Relaxed surfaces of LuSb3O6 (Pc)

Miller indices refer to the conventional cell with roughly a = 5.5 Å, b = 8.1 Å, c = 7.0 Å, beta = 110.0°. A slab's termination, or an adsorbate's site, needn't be the most stable one. Unless it was free, the lattice is the bulk crystal's, which may come from another functional.

A (010) slab (4 Lu, 24 O and 12 Sb atoms), relaxed in r2SCAN:
40
Lattice="5.4868 0 0 -2.5387 6.5633 0 0 0 30.8187" pbc="T T F"
O 2.47 4.627 7.717
Sb 0.804 5.564 7.756
O -0.131 4.162 8.848
Sb -0.322 1.986 8.887
O 1.491 0.208 9.105
Lu 3.414 4.87 9.547
O 1.584 6.516 9.452
O 3.371 2.576 9.685
Sb 2.457 0.972 10.593
O 0.449 1.964 10.752
O -0.789 5.2 11.616
Sb 1.173 4.272 11.787
O 2.07 5.865 12.749
Lu 4.686 1.605 12.849
O 2.892 3.199 12.956
O 0.288 3.454 13.296
O 1.157 0.86 13.504
Sb -1.587 5.294 13.52
Sb 2.049 2.331 14.628
O 3.807 1.449 14.769
O 2.538 4.73 16.05
Sb 0.78 5.612 16.191
Sb -0.318 2.012 17.298
O -0.112 4.141 17.315
O 1.557 0.172 17.522
O 1.623 6.48 17.862
Lu 3.417 4.887 17.969
O 3.339 2.584 18.07
Sb 2.442 0.99 19.032
O 0.481 1.919 19.203
O -0.82 5.246 20.067
Sb 1.188 4.254 20.226
O 2.102 5.858 21.134
Lu 4.683 1.588 21.272
O 2.854 3.235 21.367
O 0.222 3.489 21.713
Sb -1.591 5.268 21.932
O 1.138 0.88 21.971
O 3.74 1.346 23.102
Sb 2.073 2.282 23.063

A (010) slab (4 Lu, 24 O and 12 Sb atoms), relaxed in r2SCAN:
40
Lattice="5.4868 0 0 -2.5387 6.5633 0 0 0 31.2519" pbc="T T F"
Sb 1.35 4.293 7.1
O 2.898 5.699 7.56
O -0.342 3.37 7.958
O 0.422 5.912 7.997
O 2.392 3.09 8.346
Lu 4.444 1.212 8.386
Sb -1.226 5.178 8.904
O 0.83 0.829 9.315
Sb 1.792 2.355 10.123
O 3.515 1.49 10.216
O 2.465 4.661 12.123
Sb 0.752 5.559 12.196
Sb -0.373 1.988 13.307
O -0.159 4.135 13.315
O 1.479 0.181 13.523
O 1.557 6.498 13.875
Lu 3.373 4.87 13.98
O 3.311 2.568 14.094
Sb 2.405 0.971 15.023
O 0.417 1.93 15.179
O -0.852 5.211 16.073
Sb 1.135 4.253 16.229
O 2.041 5.85 17.158
Lu 4.642 1.588 17.272
O 2.826 3.216 17.377
O 0.209 3.463 17.728
O 1.11 0.853 17.936
Sb -1.642 5.27 17.945
O 3.735 1.379 19.129
Sb 2.021 2.277 19.056
O 2.246 4.772 21.036
Sb 0.522 5.637 21.128
O -0.44 4.11 21.937
Sb 0.043 1.896 22.348
Lu 3.174 4.493 22.866
O 1.123 6.372 22.906
O 0.927 0.089 23.294
O 1.691 2.63 23.255
O 4.167 2.417 23.692
Sb 2.619 1.011 24.152
